Relaxed crystal structures

MgRu5 (P63/mcm), relaxed in r2SCAN:
{"group": "P6_3/mcm", "cell": {"a": 4.658, "c": 8.908}, "sites": [["Mg", "2b", 0, 0, 0], ["Ru", "4d", "1/3", "2/3", 0], ["Ru", "6g", 0.3302, 0, 0.25]]}

MgRu5 (P-6m2), relaxed in r2SCAN:
{"group": "P-6m2", "cell": {"a": 2.732, "c": 13.008}, "sites": [["Mg", "1a", 0, 0, 0], ["Ru", "2h", "1/3", "2/3", 0.1776], ["Ru", "2g", 0, 0, 0.3365], ["Ru", "1d", "1/3", "2/3", 0.5]]}

MgRu5 (P312), relaxed in r2SCAN:
{"group": "P312", "cell": {"a": 5.41, "c": 42.261}, "sites": [["Mg", "6l", 0.6658, 0, 0.0305], ["Mg", "6l", 0.3185, 0.0007, 0.0923], ["Ru", "2g", 0, 0, 0.1474], ["Ru", "6l", 0.5127, -0.0023, 0.1486], ["Ru", "2h", "1/3", "2/3", 0.1973], ["Ru", "6l", 0.8371, 0.17, 0.1973], ["Ru", "2g", 0, 0, 0.2475], ["Ru", "6l", 0.501, 0.0003, 0.2475], ["Ru", "2h", "1/3", "2/3", 0.2984], ["Ru", "6l", 0.8335, 0.167, 0.2985], ["Ru", "2g", 0, 0, 0.3488], ["Ru", "6l", 0.5001, 0, 0.3488], ["Ru", "2h", "1/3", "2/3", 0.3991], ["Ru", "6l", 0.8334, 0.1667, 0.3991], ["Ru", "2g", 0, 0, 0.4496], ["Ru", "6l", 0.5001, 0, 0.4496], ["Ru", "1d", "1/3", "2/3", 0.5], ["Ru", "3k", 0.8333, 0.1667, 0.5]]}

MgRu5 (Pbcm), relaxed in r2SCAN:
{"group": "Pbcm", "cell": {"a": 52.029, "b": 4.657, "c": 4.28}, "sites": [["Mg", "4d", 0.02, 0.4619, 0.25], ["Ru", "4d", 0.0488, 0.943, 0.25], ["Mg", "4d", 0.0775, 0.4646, 0.25], ["Mg", "4d", 0.1177, 0.9807, 0.25], ["Ru", "4d", 0.1483, 0.4616, 0.25], ["Ru", "4d", 0.1758, 0.9226, 0.25], ["Ru", "4d", 0.2012, 0.4153, 0.25], ["Ru", "4d", 0.2267, 0.9174, 0.25], ["Ru", "4d", 0.253, 0.4171, 0.25], ["Ru", "4d", 0.2791, 0.9168, 0.25], ["Ru", "4d", 0.305, 0.4165, 0.25], ["Ru", "4d", 0.3309, 0.9169, 0.25], ["Ru", "4d", 0.3571, 0.4171, 0.25], ["Ru", "4d", 0.383, 0.9165, 0.25], ["Ru", "4d", 0.409, 0.4171, 0.25], ["Ru", "4d", 0.435, 0.9168, 0.25], ["Ru", "4d", 0.461, 0.4166, 0.25], ["Ru", "4d", 0.487, 0.9169, 0.25]]}

MgRu5 (Cmcm), relaxed in r2SCAN:
{"group": "Cmcm", "cell": {"a": 2.734, "b": 178.892, "c": 4.275}, "sites": [["Mg", "4c", 0, 0.6996, 0.25], ["Mg", "4c", 0, 0.793, 0.25], ["Mg", "4c", 0, 0.7169, 0.25], ["Mg", "4c", 0, 0.7737, 0.25], ["Mg", "4c", 0, 0.7357, 0.25], ["Mg", "4c", 0, 0.7548, 0.25], ["Ru", "4c", 0, 0.0044, 0.25], ["Ru", "4c", 0, 0.0304, 0.25], ["Ru", "4c", 0, 0.0565, 0.25], ["Ru", "4c", 0, 0.0825, 0.25], ["Ru", "4c", 0, 0.1086, 0.25], ["Ru", "4c", 0, 0.1347, 0.25], ["Ru", "4c", 0, 0.1607, 0.25], ["Ru", "4c", 0, 0.1863, 0.25], ["Ru", "4c", 0, 0.4913, 0.25], ["Ru", "4c", 0, 0.4653, 0.25], ["Ru", "4c", 0, 0.4392, 0.25], ["Ru", "4c", 0, 0.4132, 0.25], ["Ru", "4c", 0, 0.3871, 0.25], ["Ru", "4c", 0, 0.361, 0.25], ["Ru", "4c", 0, 0.335, 0.25], ["Ru", "4c", 0, 0.3089, 0.25], ["Ru", "4c", 0, 0.5174, 0.25], ["Ru", "4c", 0, 0.5434, 0.25], ["Ru", "4c", 0, 0.5695, 0.25], ["Ru", "4c", 0, 0.5956, 0.25], ["Ru", "4c", 0, 0.6216, 0.25], ["Ru", "4c", 0, 0.6477, 0.25], ["Ru", "4c", 0, 0.6738, 0.25], ["Ru", "4c", 0, 0.9783, 0.25], ["Ru", "4c", 0, 0.9523, 0.25], ["Ru", "4c", 0, 0.9262, 0.25], ["Ru", "4c", 0, 0.9001, 0.25], ["Ru", "4c", 0, 0.8741, 0.25], ["Ru", "4c", 0, 0.848, 0.25], ["Ru", "4c", 0, 0.8217, 0.25]]}

MgRu5 (C2/m), relaxed in r2SCAN:
{"group": "C2/m", "cell": {"a": 9.345, "b": 5.392, "c": 42.003, "beta": 94.31}, "sites": [["Mg", "4i", 0.0122, 0, 0.035], ["Mg", "4i", 0.0337, 0, 0.1023], ["Mg", "4i", 0.2837, 0, 0.8846], ["Mg", "4i", 0.3077, 0, 0], ["Mg", "4i", 0.3594, 0, 0.1152], ["Mg", "4i", 0.4808, 0, 0.942], ["Ru", "4i", 0.0546, 0, 0.1697], ["Ru", "4i", 0.0887, 0, 0.2704], ["Ru", "4i", 0.1236, 0, 0.3727], ["Ru", "4i", 0.158, 0, 0.4745], ["Ru", "4i", 0.2375, 0, 0.2197], ["Ru", "4i", 0.1925, 0, 0.5765], ["Ru", "4i", 0.2732, 0, 0.3218], ["Ru", "4i", 0.2269, 0, 0.6782], ["Ru", "4i", 0.2619, 0, 0.7801], ["Ru", "4i", 0.3075, 0, 0.4235], ["Ru", "4i", 0.342, 0, 0.5255], ["Ru", "4i", 0.3764, 0, 0.6273], ["Ru", "4i", 0.4114, 0, 0.7297], ["Ru", "4i", 0.4463, 0, 0.8304], ["Ru", "8j", 0.0231, 0.2499, 0.3219], ["Ru", "8j", 0.0111, 0.2492, 0.7807], ["Ru", "8j", 0.0574, 0.25, 0.4234], ["Ru", "8j", 0.0919, 0.25, 0.5255], ["Ru", "8j", 0.1265, 0.25, 0.6274], ["Ru", "8j", 0.1607, 0.2501, 0.7297], ["Ru", "8j", 0.2302, 0.249, 0.9411], ["Ru", "8j", 0.1947, 0.252, 0.8295]]}

MgRu5 (C2), relaxed in r2SCAN:
{"group": "C2", "cell": {"a": 5.411, "b": 9.372, "c": 42.279, "beta": 92.33}, "sites": [["Mg", "4c", 0.3436, 0, 0.0309], ["Mg", "4c", 0.3423, 0.333, 0.0299], ["Mg", "4c", 0.3436, 0.666, 0.0309], ["Mg", "4c", 0.7051, -0.0089, 0.0924], ["Mg", "4c", 0.6815, 0.3326, 0.0925], ["Mg", "4c", 0.704, 0.6752, 0.0924], ["Ru", "4c", 0.6303, 0.0892, 0.1487], ["Ru", "4c", 0.1335, 0.0751, 0.1486], ["Ru", "4c", 0.9021, 0.3339, 0.1485], ["Ru", "4c", 0.3875, 0.3329, 0.1474], ["Ru", "4c", 0.6556, 0.2511, 0.1974], ["Ru", "4c", 0.1553, 0.2478, 0.1974], ["Ru", "4c", 0.9041, 0.4994, 0.1973], ["Ru", "4c", 0.4006, 0.4995, 0.1974], ["Ru", "4c", 0.6696, 0.0833, 0.2476], ["Ru", "4c", 0.1694, 0.0824, 0.2476], ["Ru", "4c", 0.9208, 0.3327, 0.2476], ["Ru", "4c", 0.4199, 0.3328, 0.2475], ["Ru", "4c", 0.6861, 0.2496, 0.2985], ["Ru", "4c", 0.1862, 0.2493, 0.2985], ["Ru", "4c", 0.936, 0.4994, 0.2984], ["Ru", "4c", 0.4358, 0.4995, 0.2985], ["Ru", "4c", 0.7021, 0.0828, 0.3488], ["Ru", "4c", 0.2021, 0.0828, 0.3488], ["Ru", "4c", 0.9521, 0.3328, 0.3488], ["Ru", "4c", 0.452, 0.3328, 0.3488], ["Ru", "4c", 0.7179, 0.2494, 0.3991], ["Ru", "4c", 0.2181, 0.2495, 0.3991], ["Ru", "4c", 0.9681, 0.4994, 0.3991], ["Ru", "4c", 0.4681, 0.4994, 0.3991], ["Ru", "4c", 0.734, 0.0828, 0.4496], ["Ru", "4c", 0.2341, 0.0828, 0.4496], ["Ru", "4c", 0.984, 0.3328, 0.4496], ["Ru", "4c", 0.484, 0.3328, 0.4496], ["Ru", "4c", 0.7499, 0.2495, 0.5], ["Ru", "2b", 0, 0.4995, 0.5], ["Ru", "2b", 0, 0.9994, 0.5]]}

MgRu5 (Pbcm), no spin, relaxed in r2SCAN:
{"group": "Pbcm", "cell": {"a": 54.016, "b": 4.677, "c": 4.274}, "sites": [["Mg", "4d", 0.0209, 1.0003, 0.25], ["Mg", "4d", 0.0624, 0.4981, 0.25], ["Mg", "4d", 0.1038, 0.9832, 0.25], ["Ru", "4d", 0.1335, 0.4535, 0.25], ["Ru", "4d", 0.1594, 0.9205, 0.25], ["Ru", "4d", 0.1837, 0.4154, 0.25], ["Ru", "4d", 0.2085, 0.9173, 0.25], ["Ru", "4d", 0.2337, 0.417, 0.25], ["Ru", "4d", 0.2589, 0.9165, 0.25], ["Ru", "4d", 0.2838, 0.4164, 0.25], ["Ru", "4d", 0.3088, 0.9169, 0.25], ["Ru", "4d", 0.3339, 0.416, 0.25], ["Ru", "4d", 0.3587, 0.9173, 0.25], ["Ru", "4d", 0.3841, 0.4162, 0.25], ["Ru", "4d", 0.4088, 0.9178, 0.25], ["Ru", "4d", 0.434, 0.4185, 0.25], ["Ru", "4d", 0.4576, 0.9304, 0.25], ["Ru", "4d", 0.4898, 0.932, 0.75]]}

MgRu5 (Pm), relaxed in r2SCAN:
{"group": "Pm", "cell": {"a": 4.675, "b": 4.272, "c": 57.919, "beta": 92.38}, "sites": [["Ru", "1a", 0.455, 0, 0], ["Ru", "1b", 0.0463, 0.5, 0], ["Ru", "1a", 0.9335, 0, 0.0243], ["Ru", "1b", 0.5921, 0.5, 0.0243], ["Ru", "1a", 0.4402, 0, 0.047], ["Ru", "1b", 0.1089, 0.5, 0.047], ["Ru", "1a", 0.954, 0, 0.0701], ["Ru", "1b", 0.6191, 0.5, 0.0701], ["Ru", "1a", 0.4657, 0, 0.0937], ["Ru", "1b", 0.1316, 0.5, 0.0937], ["Ru", "1a", 0.9774, 0, 0.1171], ["Ru", "1b", 0.6442, 0.5, 0.1171], ["Ru", "1a", 0.4893, 0, 0.1404], ["Ru", "1b", 0.1562, 0.5, 0.1404], ["Ru", "1a", 1.0016, 0, 0.1637], ["Ru", "1b", 0.668, 0.5, 0.1637], ["Ru", "1a", 0.5139, 0, 0.1872], ["Ru", "1b", 0.1798, 0.5, 0.1872], ["Ru", "1a", 0.0252, 0, 0.2105], ["Ru", "1b", 0.6924, 0.5, 0.2105], ["Ru", "1a", 0.5379, 0, 0.2338], ["Ru", "1b", 0.2039, 0.5, 0.2338], ["Ru", "1a", 0.0496, 0, 0.2572], ["Ru", "1b", 0.7162, 0.5, 0.2572], ["Ru", "1a", 0.5614, 0, 0.2805], ["Ru", "1b", 0.2284, 0.5, 0.2806], ["Ru", "1a", 0.0738, 0, 0.3039], ["Ru", "1b", 0.7401, 0.5, 0.3039], ["Ru", "1a", 0.5858, 0, 0.3273], ["Ru", "1b", 0.2521, 0.5, 0.3273], ["Ru", "1a", 0.0976, 0, 0.3506], ["Ru", "1b", 0.7643, 0.5, 0.3506], ["Ru", "1a", 0.6096, 0, 0.374], ["Ru", "1b", 0.2763, 0.5, 0.374], ["Ru", "1a", 0.1216, 0, 0.3973], ["Ru", "1b", 0.7881, 0.5, 0.3973], ["Ru", "1a", 0.6339, 0, 0.4207], ["Ru", "1b", 0.3001, 0.5, 0.4207], ["Ru", "1a", 0.1454, 0, 0.444], ["Ru", "1b", 0.8123, 0.5, 0.4441], ["Ru", "1a", 0.6574, 0, 0.4674], ["Ru", "1b", 0.3243, 0.5, 0.4673], ["Ru", "1a", 0.1702, 0, 0.4907], ["Ru", "1b", 0.8363, 0.5, 0.4907], ["Ru", "1a", 0.6815, 0, 0.5141], ["Ru", "1b", 0.3481, 0.5, 0.5142], ["Ru", "1a", 0.1938, 0, 0.5375], ["Ru", "1b", 0.8604, 0.5, 0.5374], ["Ru", "1a", 0.7058, 0, 0.5608], ["Ru", "1b", 0.3725, 0.5, 0.5608], ["Ru", "1a", 0.2176, 0, 0.5842], ["Ru", "1b", 0.884, 0.5, 0.5843], ["Ru", "1a", 0.7296, 0, 0.6076], ["Ru", "1b", 0.3967, 0.5, 0.6075], ["Ru", "1a", 0.2417, 0, 0.6307], ["Ru", "1b", 0.9086, 0.5, 0.6308], ["Ru", "1a", 0.7551, 0, 0.6544], ["Ru", "1b", 0.419, 0.5, 0.6543], ["Ru", "1a", 0.266, 0, 0.6777], ["Ru", "1b", 0.9355, 0.5, 0.678], ["Ru", "1a", 0.7764, 0, 0.7012], ["Ru", "1b", 0.4474, 0.5, 0.7002], ["Ru", "1a", 0.2918, 0, 0.7237], ["Ru", "1b", 0.9552, 0.5, 0.7239], ["Ru", "1a", 0.8188, 0, 0.7478], ["Mg", "1b", 0.4528, 0.5, 0.7475], ["Mg", "1a", 0.3727, 0, 0.7785], ["Mg", "1b", 0.913, 0.5, 0.7784], ["Mg", "1a", 0.9029, 0, 0.8167], ["Mg", "1b", 0.4053, 0.5, 0.8178], ["Mg", "1a", 0.4235, 0, 0.8564], ["Mg", "1b", 0.9232, 0.5, 0.8562], ["Mg", "1a", 0.945, 0, 0.8954], ["Mg", "1b", 0.4442, 0.5, 0.8954], ["Mg", "1a", 0.4636, 0, 0.934], ["Mg", "1b", 0.9678, 0.5, 0.9341], ["Mg", "1a", 0.9693, 0, 0.9724], ["Mg", "1b", 0.5028, 0.5, 0.9723]]}

MgRu5 (C2/m), relaxed in r2SCAN:
{"group": "C2/m", "cell": {"a": 9.696, "b": 2.734, "c": 52.065, "beta": 93.8}, "sites": [["Mg", "4i", 0.091, 0, 0.0846], ["Mg", "4i", 0.1244, 0, 0.9899], ["Mg", "4i", 0.1592, 0, 0.8828], ["Mg", "4i", 0.3417, 0, 0.0579], ["Ru", "4i", 0.0185, 0, 0.8319], ["Ru", "4i", 0.0275, 0, 0.6346], ["Ru", "4i", 0.0362, 0, 0.4376], ["Ru", "4i", 0.0447, 0, 0.2406], ["Ru", "4i", 0.1587, 0, 0.6806], ["Ru", "4i", 0.1673, 0, 0.4836], ["Ru", "4i", 0.1759, 0, 0.2867], ["Ru", "4i", 0.2225, 0, 0.7528], ["Ru", "4i", 0.231, 0, 0.5558], ["Ru", "4i", 0.2395, 0, 0.3588], ["Ru", "4i", 0.2466, 0, 0.1617], ["Ru", "4i", 0.3529, 0, 0.7992], ["Ru", "4i", 0.3621, 0, 0.6018], ["Ru", "4i", 0.3708, 0, 0.4048], ["Ru", "4i", 0.378, 0, 0.2081], ["Ru", "4i", 0.3925, 0, 0.9629], ["Ru", "4i", 0.4205, 0, 0.8691], ["Ru", "4i", 0.4259, 0, 0.6739], ["Ru", "4i", 0.4344, 0, 0.477], ["Ru", "4i", 0.4433, 0, 0.28]]}

MgRu5 (C2/m), no spin, relaxed in r2SCAN:
{"group": "C2/m", "cell": {"a": 9.693, "b": 2.723, "c": 78.203, "beta": 93.34}, "sites": [["Mg", "4i", 0.8761, 0, 0.0078], ["Mg", "4i", 0.3519, 0, 0.0409], ["Mg", "4i", 0.1038, 0, 0.0553], ["Mg", "4i", 0.5725, 0, 0.0874], ["Mg", "4i", 0.3218, 0, 0.105], ["Mg", "4i", 0.0722, 0, 0.1266], ["Ru", "4i", 0.614, 0, 0.024], ["Ru", "4i", 0.8377, 0, 0.073], ["Ru", "4i", 0.811, 0, 0.1359], ["Ru", "4i", 0.4774, 0, 0.1564], ["Ru", "4i", 0.212, 0, 0.1607], ["Ru", "4i", 0.8762, 0, 0.1825], ["Ru", "4i", 0.6068, 0, 0.1873], ["Ru", "4i", 0.272, 0, 0.209], ["Ru", "4i", 1.0047, 0, 0.2134], ["Ru", "4i", 0.669, 0, 0.2352], ["Ru", "4i", 0.4014, 0, 0.2397], ["Ru", "4i", 0.0654, 0, 0.2615], ["Ru", "4i", 0.7979, 0, 0.2659], ["Ru", "4i", 0.4618, 0, 0.2877], ["Ru", "4i", 0.1947, 0, 0.2921], ["Ru", "4i", 0.8585, 0, 0.314], ["Ru", "4i", 0.5912, 0, 0.3184], ["Ru", "4i", 0.255, 0, 0.3403], ["Ru", "4i", 0.9876, 0, 0.3447], ["Ru", "4i", 0.6514, 0, 0.3665], ["Ru", "4i", 0.3841, 0, 0.3709], ["Ru", "4i", 0.0479, 0, 0.3928], ["Ru", "4i", 0.7806, 0, 0.3972], ["Ru", "4i", 0.4443, 0, 0.419], ["Ru", "4i", 0.177, 0, 0.4234], ["Ru", "4i", 0.8408, 0, 0.4453], ["Ru", "4i", 0.5735, 0, 0.4497], ["Ru", "4i", 0.2373, 0, 0.4715], ["Ru", "4i", 0.9699, 0, 0.4759], ["Ru", "4i", 0.6337, 0, 0.4978]]}
